Relaxed structures: P63/mcm Ti5Si3(10-10) on R-3c Al2O3(01-12)

2 cells of Ti5Si3(10-10) on 3 of Al2O3(01-12), with [0001] along [01-1-1]; the film is strained by +0.2% and −4.2% in the plane and +1.8% along its normal. The learned potential PET-MAD placed the film on the substrate, for up to three pairs of terminations. DFT then relaxed up to 6 Å on each side of the interface, with the rest of the substrate held and the rest of the film rigid, and the same atoms of each slab alone.

The interface (60 Al, 90 O, 24 Si and 40 Ti atoms), relaxed in r2SCAN+rVV10:
214
Lattice="0 5.1145 0 -14.2472 0 0 0 0 43.2" pbc="T T F"
O -11.106 1.017 7.068
O -6.357 1.017 7.068
O -1.608 1.017 7.068
O -10.264 3.575 7.07
O -5.515 3.575 7.07
O -0.766 3.575 7.07
Al -9.633 0.123 7.477
Al -4.884 0.123 7.477
Al -0.135 0.123 7.477
Al -11.737 2.68 7.477
Al -6.988 2.68 7.477
Al -2.239 2.68 7.477
O -13.317 1.597 7.983
O -8.568 1.597 7.983
O -3.819 1.597 7.983
O -12.803 4.154 7.983
O -8.053 4.154 7.983
O -3.304 4.154 7.983
Al -11.89 0.474 8.758
Al -7.141 0.474 8.758
Al -2.392 0.474 8.758
Al -14.229 3.032 8.759
Al -9.48 3.032 8.759
Al -4.731 3.032 8.759
O -11.137 2.291 9.208
O -6.388 2.291 9.208
O -1.639 2.291 9.208
O -10.233 4.849 9.208
O -5.484 4.849 9.208
O -0.735 4.849 9.208
O -12.609 0.562 10.484
O -7.86 0.562 10.484
O -3.111 0.562 10.484
O -13.511 3.118 10.485
O -8.762 3.118 10.485
O -4.013 3.118 10.485
Al -11.872 2.348 10.87
Al -7.122 2.348 10.87
Al -2.373 2.348 10.87
Al -9.499 4.905 10.871
Al -4.75 4.905 10.871
Al -0.001 4.905 10.871
O -10.418 1.233 11.578
O -5.669 1.233 11.578
O -0.92 1.233 11.578
O -10.953 3.791 11.578
O -6.203 3.791 11.578
O -1.454 3.791 11.578
Al -11.873 0.119 12.286
Al -7.124 0.119 12.286
Al -2.374 0.119 12.286
Al -9.498 2.676 12.286
Al -4.749 2.676 12.286
Al 0 2.676 12.286
O -12.6 1.909 12.641
O -7.851 1.909 12.641
O -3.102 1.909 12.641
O -13.52 4.466 12.641
O -8.771 4.466 12.641
O -4.022 4.466 12.641
O -11.145 0.206 13.987
O -6.396 0.206 13.987
O -1.647 0.206 13.987
O -10.225 2.763 13.987
O -5.476 2.763 13.987
O -0.727 2.763 13.987
Al -11.873 1.996 14.342
Al -7.124 1.996 14.342
Al -2.374 1.996 14.342
Al -9.498 4.553 14.342
Al -4.749 4.553 14.342
Al 0 4.553 14.342
O -13.327 0.881 15.05
O -8.578 0.881 15.05
O -3.829 0.881 15.05
O -12.793 3.438 15.05
O -8.044 3.438 15.05
O -3.295 3.438 15.05
Al -9.498 2.323 15.758
Al -4.749 2.323 15.758
Al 0 2.323 15.758
Al -11.873 4.881 15.758
Al -7.124 4.881 15.758
Al -2.374 4.881 15.758
O -11.145 1.556 16.113
O -6.396 1.556 16.113
O -1.647 1.556 16.113
O -10.225 4.114 16.113
O -5.476 4.114 16.113
O -0.727 4.114 16.113
O -13.52 2.411 17.459
O -8.771 2.411 17.459
O -4.022 2.411 17.459
O -12.6 4.968 17.459
O -7.851 4.968 17.459
O -3.102 4.968 17.459
Al -11.873 1.643 17.814
Al -7.124 1.643 17.814
Al -2.374 1.643 17.814
Al -9.498 4.201 17.814
Al -4.749 4.201 17.814
Al 0 4.201 17.814
O -10.418 0.523 18.509
O -5.666 0.533 18.527
O -0.92 0.531 18.523
O -10.953 3.081 18.509
O -6.204 3.089 18.523
O -1.458 3.09 18.526
Al -9.48 1.956 19.197
Al -0.015 1.974 19.224
Al -11.891 4.513 19.197
Al -7.109 4.532 19.224
Al -4.745 1.981 19.265
Al -2.379 4.538 19.265
O -12.614 1.192 19.588
O -7.839 1.204 19.591
O -3.104 1.209 19.617
O -8.757 3.749 19.588
O -13.532 3.761 19.591
O -4.02 3.766 19.618
O -10.202 2.028 20.871
O -0.746 2.07 20.929
O -11.17 4.586 20.872
O -6.378 4.627 20.929
O -5.473 2.081 20.96
O -1.652 4.639 20.96
Al -11.824 1.26 21.25
Al -7.06 1.291 21.282
Al -9.548 3.817 21.251
Al -0.065 3.848 21.282
Al -2.416 1.281 21.361
Al -4.708 3.838 21.361
O -8.589 0.117 21.95
O -12.783 2.675 21.949
O -13.325 0.11 22.068
O -3.824 0.21 22.104
O -8.047 2.666 22.069
O -3.3 2.768 22.104
Al -14.19 1.635 22.577
Al -7.181 4.192 22.577
Al -9.522 1.588 22.656
Al -11.85 4.146 22.656
O -11.089 0.764 22.955
Al -4.716 1.676 23.019
O -10.283 3.321 22.955
Al -2.407 4.234 23.018
O -1.523 0.864 23.098
O -5.601 3.42 23.099
O -6.473 0.791 23.171
O -0.652 3.349 23.17
Ti -7.788 1.82 24.786
Ti -1.193 2 24.847
Ti -13.586 4.378 24.787
Ti -5.935 4.557 24.848
Ti -10.717 0.578 24.969
Ti -10.657 3.135 24.969
Ti -3.622 0.573 25.539
Si -12.955 1.835 25.524
Ti -3.507 3.13 25.536
Si -8.42 4.391 25.525
Si -5.638 1.964 25.968
Si -1.491 4.519 25.966
Si -9.338 1.847 26.94
Si -12.037 4.404 26.94
Si -2.159 1.796 27.256
Si -4.969 4.35 27.256
Ti -14.18 0.591 27.527
Ti -7.146 0.574 27.48
Ti -14.229 3.131 27.481
Ti -7.196 3.148 27.53
Ti -11.623 1.851 27.913
Ti -9.752 4.408 27.914
Ti -4.442 1.839 28.214
Ti -2.687 4.398 28.213
Ti -9.088 1.868 29.604
Ti -12.288 4.423 29.604
Si -13.459 1.883 29.665
Si -6.451 1.851 29.689
Ti -1.817 1.864 29.748
Si -7.917 4.444 29.665
Ti -5.312 4.418 29.747
Si -0.678 4.413 29.688
Ti -11.612 1.864 31.349
Ti -4.488 1.864 31.349
Ti -9.764 4.431 31.348
Ti -2.641 4.431 31.348
Ti -7.127 0.591 31.83
Ti -0.004 0.591 31.83
Ti -7.125 3.148 31.827
Ti -0.002 3.148 31.827
Si -9.304 1.874 32.261
Si -2.18 1.874 32.261
Si -12.073 4.425 32.26
Si -4.95 4.425 32.26
Si -12.881 1.87 33.633
Si -5.757 1.87 33.633
Si -8.498 4.424 33.633
Si -1.375 4.424 33.633
Ti -10.689 0.589 34.075
Ti -3.565 0.589 34.075
Ti -10.69 3.147 34.077
Ti -3.566 3.147 34.077
Ti -8.056 1.867 34.611
Ti -0.932 1.867 34.611
Ti -13.321 4.426 34.609
Ti -6.198 4.426 34.609
Ti -12.539 1.87 36.088
Ti -5.415 1.87 36.088
Ti -8.843 4.428 36.087
Ti -1.719 4.428 36.087
Si -9.953 1.871 36.249
Si -2.829 1.871 36.249
Si -11.425 4.427 36.25
Si -4.301 4.427 36.25

The strained slab of P63/mcm Ti5Si3(10-10) alone (24 Si and 40 Ti atoms), relaxed in r2SCAN+rVV10:
64
Lattice="0 5.1145 0 -14.2472 0 0 0 0 25.6" pbc="T T F"
Ti -8.14 1.888 7.12
Ti -1.016 1.897 7.121
Ti -6.122 4.447 7.12
Ti -13.245 4.461 7.12
Ti -3.569 0.616 7.545
Ti -10.692 3.173 7.538
Ti -10.693 0.616 7.562
Ti -3.569 3.173 7.555
Si -12.888 1.904 7.865
Si -5.765 1.891 7.864
Si -8.497 4.445 7.864
Si -1.373 4.453 7.862
Si -9.328 1.904 9.364
Si -2.204 1.89 9.364
Si -12.057 4.44 9.364
Si -4.934 4.457 9.364
Ti -7.134 0.616 9.718
Ti -0.004 0.615 9.716
Ti -7.128 3.174 9.72
Ti -0.011 3.172 9.722
Ti -11.624 1.888 10.257
Ti -4.501 1.897 10.256
Ti -2.637 4.449 10.255
Ti -9.761 4.458 10.256
Si -13.522 1.89 11.894
Ti -9.012 1.897 11.901
Si -6.398 1.893 11.894
Ti -1.889 1.895 11.901
Ti -12.373 4.448 11.9
Si -7.863 4.455 11.894
Ti -5.25 4.452 11.9
Si -0.74 4.455 11.894
Ti -11.616 1.889 13.56
Ti -4.493 1.889 13.56
Ti -9.769 4.456 13.559
Ti -2.645 4.456 13.559
Ti -7.132 0.616 14.041
Ti -0.008 0.616 14.041
Ti -7.13 3.174 14.038
Ti -0.007 3.174 14.038
Si -9.309 1.899 14.472
Si -2.185 1.899 14.472
Si -12.078 4.45 14.471
Si -4.955 4.45 14.471
Si -12.886 1.895 15.844
Si -5.762 1.895 15.844
Si -8.503 4.449 15.844
Si -1.379 4.449 15.844
Ti -10.694 0.614 16.286
Ti -3.57 0.614 16.286
Ti -10.695 3.172 16.288
Ti -3.571 3.172 16.288
Ti -8.06 1.892 16.822
Ti -0.937 1.892 16.822
Ti -13.326 4.451 16.82
Ti -6.203 4.451 16.82
Ti -12.544 1.895 18.299
Ti -5.42 1.895 18.299
Ti -8.848 4.454 18.298
Ti -1.724 4.454 18.298
Si -9.958 1.896 18.46
Si -2.834 1.896 18.46
Si -11.43 4.452 18.461
Si -4.306 4.452 18.461

The interface (60 Al, 90 O, 24 Si and 40 Ti atoms), relaxed in r2SCAN+rVV10:
214
Lattice="0 5.1145 0 -14.2472 0 0 0 0 43.2" pbc="T T F"
O -11.106 1.017 6.909
O -6.357 1.017 6.909
O -1.608 1.017 6.909
O -10.264 3.575 6.911
O -5.515 3.575 6.911
O -0.766 3.575 6.911
Al -9.633 0.123 7.318
Al -4.884 0.123 7.318
Al -0.135 0.123 7.318
Al -11.737 2.68 7.318
Al -6.988 2.68 7.318
Al -2.239 2.68 7.318
O -13.317 1.597 7.824
O -8.568 1.597 7.824
O -3.819 1.597 7.824
O -12.803 4.154 7.824
O -8.053 4.154 7.824
O -3.304 4.154 7.824
Al -11.89 0.474 8.599
Al -7.141 0.474 8.599
Al -2.392 0.474 8.599
Al -14.229 3.032 8.6
Al -9.48 3.032 8.6
Al -4.731 3.032 8.6
O -11.137 2.291 9.048
O -6.388 2.291 9.048
O -1.639 2.291 9.048
O -10.233 4.849 9.049
O -5.484 4.849 9.049
O -0.735 4.849 9.049
O -12.609 0.562 10.325
O -7.86 0.562 10.325
O -3.111 0.562 10.325
O -13.511 3.118 10.325
O -8.762 3.118 10.325
O -4.013 3.118 10.325
Al -11.872 2.348 10.711
Al -7.122 2.348 10.711
Al -2.373 2.348 10.711
Al -9.499 4.905 10.712
Al -4.75 4.905 10.712
Al -0.001 4.905 10.712
O -10.418 1.233 11.418
O -5.669 1.233 11.418
O -0.92 1.233 11.418
O -10.953 3.791 11.418
O -6.203 3.791 11.418
O -1.454 3.791 11.418
Al -11.873 0.119 12.127
Al -7.124 0.119 12.127
Al -2.374 0.119 12.127
Al -9.498 2.676 12.127
Al -4.749 2.676 12.127
Al 0 2.676 12.127
O -12.6 1.909 12.482
O -7.851 1.909 12.482
O -3.102 1.909 12.482
O -13.52 4.466 12.482
O -8.771 4.466 12.482
O -4.022 4.466 12.482
O -11.145 0.206 13.827
O -6.396 0.206 13.827
O -1.647 0.206 13.827
O -10.225 2.763 13.827
O -5.476 2.763 13.827
O -0.727 2.763 13.827
Al -11.873 1.996 14.182
Al -7.124 1.996 14.182
Al -2.374 1.996 14.182
Al -9.498 4.553 14.182
Al -4.749 4.553 14.182
Al 0 4.553 14.182
O -13.327 0.881 14.89
O -8.578 0.881 14.89
O -3.829 0.881 14.89
O -12.793 3.438 14.89
O -8.044 3.438 14.89
O -3.295 3.438 14.89
Al -9.498 2.323 15.598
Al -4.749 2.323 15.598
Al 0 2.323 15.598
Al -11.873 4.881 15.598
Al -7.124 4.881 15.598
Al -2.374 4.881 15.598
O -11.145 1.556 15.954
O -6.396 1.556 15.954
O -1.647 1.556 15.954
O -10.225 4.114 15.954
O -5.476 4.114 15.954
O -0.727 4.114 15.954
O -13.52 2.411 17.299
O -8.771 2.411 17.299
O -4.022 2.411 17.299
O -12.6 4.968 17.299
O -7.851 4.968 17.299
O -3.102 4.968 17.299
Al -11.873 1.643 17.654
Al -7.124 1.643 17.654
Al -2.374 1.643 17.654
Al -9.498 4.201 17.654
Al -4.749 4.201 17.654
Al 0 4.201 17.654
O -5.673 0.527 18.347
O -0.914 0.53 18.349
O -6.209 3.087 18.349
O -1.451 3.085 18.347
O -10.417 0.528 18.374
O -10.954 3.086 18.374
Al -9.495 1.974 19.081
Al -4.745 1.96 19.057
Al 0.001 1.971 19.069
Al -11.876 4.532 19.081
Al -7.124 4.528 19.069
Al -2.378 4.518 19.057
O -12.593 1.202 19.443
O -7.856 1.211 19.444
O -3.103 1.195 19.425
O -13.515 3.769 19.444
O -8.778 3.759 19.443
O -4.021 3.752 19.425
O -5.459 2.035 20.729
O -0.72 2.049 20.743
O -6.403 4.606 20.743
O -1.664 4.593 20.728
O -10.229 2.062 20.803
O -11.142 4.62 20.803
Al -2.361 1.234 21.121
Al -7.073 1.314 21.137
Al -4.762 3.791 21.121
Al -0.051 3.872 21.138
Al -11.865 1.286 21.15
Al -9.506 3.843 21.15
O -3.806 0.086 21.893
O -13.298 0.184 21.897
O -8.579 0.162 21.861
O -3.317 2.644 21.894
O -12.792 2.719 21.861
O -8.072 2.741 21.896
Al -14.235 1.696 22.525
Al -7.136 4.253 22.525
Al -9.473 1.632 22.554
Al -11.897 4.189 22.554
Al -4.71 1.536 22.652
Al -2.413 4.094 22.653
O -1.529 0.774 22.783
O -5.594 3.332 22.782
O -6.352 0.798 22.862
O -0.771 3.355 22.862
O -11.071 0.81 23.007
O -10.299 3.368 23.007
Si -1.504 0.898 24.569
Si -5.618 3.457 24.568
Si -8.499 1.058 24.918
Ti -10.752 2.212 24.915
Si -12.87 3.615 24.919
Ti -10.617 4.769 24.915
Ti -6.079 0.88 25.091
Ti -1.043 3.436 25.091
Ti -3.54 2.238 25.288
Ti -3.582 4.795 25.292
Ti -13.438 0.979 25.696
Ti -7.931 3.536 25.696
Si -11.413 0.945 27.192
Si -9.955 3.5 27.192
Si -4.421 0.959 27.272
Ti -1.691 0.956 27.287
Ti -5.43 3.516 27.287
Si -2.7 3.51 27.272
Ti -8.796 0.937 27.367
Ti -12.572 3.496 27.368
Ti -13.3 0.943 28.934
Ti -8.068 3.499 28.933
Ti -6.226 0.944 28.96
Ti -0.894 3.5 28.959
Ti -10.682 2.222 29.4
Ti -3.561 2.226 29.395
Ti -10.687 4.779 29.398
Ti -3.56 4.783 29.391
Si -8.502 0.944 29.852
Si -1.379 0.944 29.852
Si -12.866 3.504 29.854
Si -5.743 3.504 29.854
Si -12.064 0.942 31.259
Si -4.94 0.942 31.259
Si -9.304 3.503 31.258
Si -2.18 3.503 31.258
Ti -7.124 2.223 31.663
Ti 0 2.223 31.663
Ti -14.245 4.779 31.667
Ti -7.122 4.779 31.667
Ti -9.759 0.943 32.159
Ti -2.635 0.943 32.159
Ti -11.607 3.498 32.16
Ti -4.484 3.498 32.16
Ti -12.314 0.943 33.787
Si -7.865 0.949 33.827
Ti -5.19 0.943 33.787
Si -0.741 0.949 33.827
Si -13.503 3.5 33.827
Ti -9.054 3.501 33.785
Si -6.38 3.5 33.827
Ti -1.93 3.501 33.785
Ti -9.744 0.952 35.526
Ti -2.62 0.952 35.526
Ti -11.623 3.512 35.527
Ti -4.499 3.512 35.527
Ti -7.127 2.228 35.985
Ti -0.004 2.228 35.985
Ti -14.245 4.785 35.978
Ti -7.122 4.785 35.978
Si -12.092 0.956 36.379
Si -4.968 0.956 36.379
Si -9.28 3.513 36.375
Si -2.157 3.513 36.375

The strained slab of P63/mcm Ti5Si3(10-10) alone (24 Si and 40 Ti atoms), relaxed in r2SCAN+rVV10:
64
Lattice="0 5.1145 0 -14.2472 0 0 0 0 25.6" pbc="T T F"
Si -8.513 0.956 6.942
Si -1.39 0.958 6.942
Si -12.852 3.516 6.941
Si -5.729 3.515 6.942
Ti -10.684 2.234 7.367
Ti -3.561 2.235 7.369
Ti -10.681 4.791 7.372
Ti -3.558 4.791 7.37
Ti -13.309 0.957 7.832
Ti -6.185 0.956 7.832
Ti -8.056 3.514 7.833
Ti -0.933 3.514 7.833
Si -11.43 0.958 9.51
Ti -8.766 0.953 9.544
Si -4.306 0.956 9.51
Ti -1.641 0.954 9.544
Ti -12.6 3.513 9.544
Si -9.936 3.508 9.51
Ti -5.476 3.512 9.544
Si -2.812 3.511 9.51
Ti -13.316 0.956 11.193
Ti -6.192 0.955 11.193
Ti -8.05 3.511 11.193
Ti -0.926 3.511 11.193
Ti -10.683 2.233 11.671
Ti -3.559 2.233 11.67
Ti -10.683 4.79 11.667
Ti -3.559 4.79 11.668
Si -8.501 0.954 12.098
Si -1.377 0.954 12.098
Si -12.865 3.514 12.1
Si -5.741 3.514 12.1
Si -12.063 0.951 13.504
Si -4.939 0.951 13.504
Si -9.303 3.513 13.504
Si -2.179 3.513 13.504
Ti -7.122 2.232 13.909
Ti 0.001 2.232 13.909
Ti -14.244 4.789 13.913
Ti -7.12 4.789 13.913
Ti -9.758 0.952 14.405
Ti -2.634 0.952 14.405
Ti -11.606 3.507 14.406
Ti -4.482 3.507 14.406
Ti -12.313 0.952 16.033
Ti -5.189 0.952 16.033
Ti -9.052 3.511 16.031
Ti -1.929 3.511 16.031
Si -7.864 0.959 16.073
Si -0.74 0.959 16.073
Si -13.502 3.509 16.073
Si -6.378 3.509 16.073
Ti -9.743 0.961 17.772
Ti -2.619 0.961 17.772
Ti -11.622 3.521 17.773
Ti -4.498 3.521 17.773
Ti -7.126 2.237 18.231
Ti -0.002 2.237 18.231
Ti -14.244 4.794 18.224
Ti -7.12 4.794 18.224
Si -12.091 0.966 18.625
Si -4.967 0.966 18.625
Si -9.279 3.523 18.621
Si -2.155 3.523 18.621

The interface (60 Al, 90 O, 24 Si and 40 Ti atoms), relaxed in r2SCAN+rVV10:
214
Lattice="0 5.1145 0 -14.2472 0 0 0 0 43.2" pbc="T T F"
O -11.106 1.017 7.076
O -6.357 1.017 7.076
O -1.608 1.017 7.076
O -10.264 3.575 7.078
O -5.515 3.575 7.078
O -0.766 3.575 7.078
Al -9.633 0.123 7.485
Al -4.884 0.123 7.485
Al -0.135 0.123 7.485
Al -11.737 2.68 7.485
Al -6.988 2.68 7.485
Al -2.239 2.68 7.485
O -13.317 1.597 7.991
O -8.568 1.597 7.991
O -3.819 1.597 7.991
O -12.803 4.154 7.991
O -8.053 4.154 7.991
O -3.304 4.154 7.991
Al -11.89 0.474 8.766
Al -7.141 0.474 8.766
Al -2.392 0.474 8.766
Al -14.229 3.032 8.767
Al -9.48 3.032 8.767
Al -4.731 3.032 8.767
O -11.137 2.291 9.215
O -6.388 2.291 9.215
O -1.639 2.291 9.215
O -10.233 4.849 9.216
O -5.484 4.849 9.216
O -0.735 4.849 9.216
O -12.609 0.562 10.492
O -7.86 0.562 10.492
O -3.111 0.562 10.492
O -13.511 3.118 10.492
O -8.762 3.118 10.492
O -4.013 3.118 10.492
Al -11.872 2.348 10.878
Al -7.122 2.348 10.878
Al -2.373 2.348 10.878
Al -9.499 4.905 10.879
Al -4.75 4.905 10.879
Al -0.001 4.905 10.879
O -10.418 1.233 11.586
O -5.669 1.233 11.586
O -0.92 1.233 11.586
O -10.953 3.791 11.586
O -6.203 3.791 11.586
O -1.454 3.791 11.586
Al -11.873 0.119 12.294
Al -7.124 0.119 12.294
Al -2.374 0.119 12.294
Al -9.498 2.676 12.294
Al -4.749 2.676 12.294
Al 0 2.676 12.294
O -12.6 1.909 12.649
O -7.851 1.909 12.649
O -3.102 1.909 12.649
O -13.52 4.466 12.649
O -8.771 4.466 12.649
O -4.022 4.466 12.649
O -11.145 0.206 13.994
O -6.396 0.206 13.994
O -1.647 0.206 13.994
O -10.225 2.763 13.994
O -5.476 2.763 13.994
O -0.727 2.763 13.994
Al -11.873 1.996 14.35
Al -7.124 1.996 14.35
Al -2.374 1.996 14.35
Al -9.498 4.553 14.35
Al -4.749 4.553 14.35
Al 0 4.553 14.35
O -13.327 0.881 15.058
O -8.578 0.881 15.058
O -3.829 0.881 15.058
O -12.793 3.438 15.058
O -8.044 3.438 15.058
O -3.295 3.438 15.058
Al -9.498 2.323 15.766
Al -4.749 2.323 15.766
Al 0 2.323 15.766
Al -11.873 4.881 15.766
Al -7.124 4.881 15.766
Al -2.374 4.881 15.766
O -11.145 1.556 16.121
O -6.396 1.556 16.121
O -1.647 1.556 16.121
O -10.225 4.114 16.121
O -5.476 4.114 16.121
O -0.727 4.114 16.121
O -13.52 2.411 17.466
O -8.771 2.411 17.466
O -4.022 2.411 17.466
O -12.6 4.968 17.466
O -7.851 4.968 17.466
O -3.102 4.968 17.466
Al -11.873 1.643 17.821
Al -7.124 1.643 17.821
Al -2.374 1.643 17.821
Al -9.498 4.201 17.821
Al -4.749 4.201 17.821
Al 0 4.201 17.821
O -10.415 0.544 18.526
O -5.67 0.518 18.53
O -0.919 0.519 18.533
O -10.955 3.101 18.525
O -6.204 3.076 18.533
O -1.454 3.075 18.53
Al -4.748 1.95 19.243
Al -14.244 1.961 19.232
Al -9.498 1.992 19.241
Al -11.872 4.549 19.241
Al -7.125 4.519 19.232
Al -2.375 4.507 19.242
O -12.592 1.231 19.593
O -7.863 1.193 19.607
O -3.1 1.176 19.613
O -4.023 3.733 19.612
O -13.508 3.751 19.606
O -8.776 3.788 19.591
O -5.476 1.99 20.941
O -0.706 2.019 20.937
O -10.227 2.143 20.929
O -1.646 4.548 20.94
O -6.416 4.575 20.937
O -11.14 4.695 20.925
Al -7.142 1.243 21.303
Al -2.343 1.225 21.305
Al -11.834 1.369 21.291
Al -14.229 3.801 21.302
Al -4.779 3.782 21.305
Al -9.531 3.928 21.288
O -13.311 0.171 21.935
O -8.059 2.727 21.939
O -3.828 0.082 22.053
O -8.578 0.189 22.127
O -3.294 2.639 22.053
O -12.788 2.749 22.126
Al -14.237 1.528 22.742
Al -4.715 1.547 22.742
Al -7.13 4.083 22.742
Al -2.407 4.105 22.744
Al -9.515 1.84 22.773
Al -11.856 4.393 22.761
O -1.647 0.735 23.029
O -5.475 3.291 23.03
O -6.342 0.695 23.058
O -11.068 0.966 23.082
O -0.779 3.255 23.057
O -10.292 3.537 23.098
Ti -9.327 5.109 24.829
Si -13.337 0.169 24.901
Si -6.417 0.79 24.864
Ti -12.099 2.629 24.899
Si -8.023 2.715 24.906
Si -0.692 3.35 24.866
Ti -1.822 0.628 25.045
Ti -5.289 3.182 25.045
Ti -4.478 0.594 26.455
Ti -2.635 3.153 26.457
Ti -11.598 0.477 26.67
Ti -9.774 3.033 26.666
Ti -14.245 1.788 26.895
Ti -7.119 4.342 26.887
Ti -7.088 1.811 27.127
Ti -0.025 4.37 27.128
Si -9.277 0.459 27.456
Si -2.199 0.616 27.509
Si -12.089 3.022 27.483
Si -4.916 3.174 27.509
Si -5.727 0.408 28.845
Si -1.387 2.967 28.847
Si -12.881 0.571 28.893
Si -8.48 3.129 28.89
Ti -10.65 1.782 29.295
Ti -3.615 1.796 29.307
Ti -10.708 4.342 29.297
Ti -3.5 4.353 29.308
Ti -8.035 0.534 29.784
Ti -0.932 0.463 29.79
Ti -6.184 3.022 29.791
Ti -13.33 3.094 29.793
Ti -12.576 0.527 31.452
Si -9.949 0.517 31.451
Ti -5.453 0.527 31.452
Si -2.825 0.517 31.451
Si -11.412 3.075 31.451
Ti -8.784 3.059 31.452
Si -4.288 3.075 31.451
Ti -1.66 3.059 31.452
Ti -8.045 0.512 33.065
Ti -0.921 0.512 33.065
Ti -13.315 3.077 33.067
Ti -6.191 3.077 33.067
Ti -10.68 1.794 33.615
Ti -3.557 1.794 33.615
Ti -10.681 4.351 33.62
Ti -3.557 4.351 33.62
Si -12.879 0.522 33.985
Si -5.755 0.522 33.985
Si -8.483 3.071 33.984
Si -1.359 3.071 33.984
Si -9.302 0.519 35.47
Si -2.178 0.519 35.47
Si -12.056 3.07 35.474
Si -4.932 3.07 35.474
Ti -14.242 1.796 35.794
Ti -7.119 1.796 35.794
Ti -14.242 4.35 35.785
Ti -7.118 4.35 35.785
Ti -11.669 0.515 36.219
Ti -4.545 0.515 36.219
Ti -9.69 3.075 36.22
Ti -2.566 3.075 36.22

The strained slab of P63/mcm Ti5Si3(10-10) alone (24 Si and 40 Ti atoms), relaxed in r2SCAN+rVV10:
64
Lattice="0 5.1145 0 -14.2472 0 0 0 0 25.6" pbc="T T F"
Si -13.502 0.323 7.111
Si -6.378 0.512 7.111
Si -7.831 2.885 7.111
Si -0.707 3.074 7.111
Ti -8.961 0.368 7.275
Ti -1.838 0.473 7.275
Ti -12.373 2.924 7.275
Ti -5.249 3.029 7.275
Ti -11.594 0.395 8.767
Ti -4.471 0.444 8.767
Ti -9.738 2.953 8.767
Ti -2.615 3.002 8.767
Ti -14.229 1.698 9.256
Ti -7.105 1.698 9.322
Ti -14.228 4.256 9.326
Ti -7.105 4.256 9.259
Si -9.297 0.396 9.741
Si -2.173 0.445 9.741
Si -12.036 2.951 9.74
Si -4.912 3.001 9.741
Si -5.724 0.394 11.119
Si -12.848 0.452 11.119
Si -1.361 2.948 11.119
Si -8.485 3.005 11.119
Ti -10.653 1.699 11.548
Ti -3.555 1.699 11.548
Ti -10.68 4.256 11.547
Ti -3.53 4.256 11.547
Ti -8.028 0.432 12.04
Ti -0.905 0.405 12.04
Ti -13.304 2.994 12.04
Ti -6.18 2.966 12.04
Ti -12.562 0.432 13.698
Si -9.935 0.421 13.696
Ti -5.438 0.432 13.698
Si -2.811 0.421 13.696
Si -11.398 2.979 13.697
Ti -8.77 2.963 13.697
Si -4.274 2.979 13.697
Ti -1.646 2.963 13.697
Ti -8.031 0.417 15.311
Ti -0.907 0.417 15.311
Ti -13.301 2.981 15.313
Ti -6.177 2.981 15.313
Ti -10.666 1.698 15.86
Ti -3.542 1.698 15.86
Ti -10.667 4.256 15.866
Ti -3.543 4.256 15.866
Si -12.865 0.427 16.23
Si -5.741 0.427 16.23
Si -8.468 2.976 16.23
Si -1.345 2.976 16.23
Si -9.288 0.423 17.715
Si -2.164 0.423 17.715
Si -12.042 2.974 17.719
Si -4.918 2.974 17.719
Ti -14.228 1.7 18.039
Ti -7.104 1.7 18.039
Ti -14.228 4.255 18.031
Ti -7.104 4.255 18.031
Ti -11.655 0.42 18.465
Ti -4.531 0.42 18.465
Ti -9.676 2.98 18.465
Ti -2.552 2.98 18.465
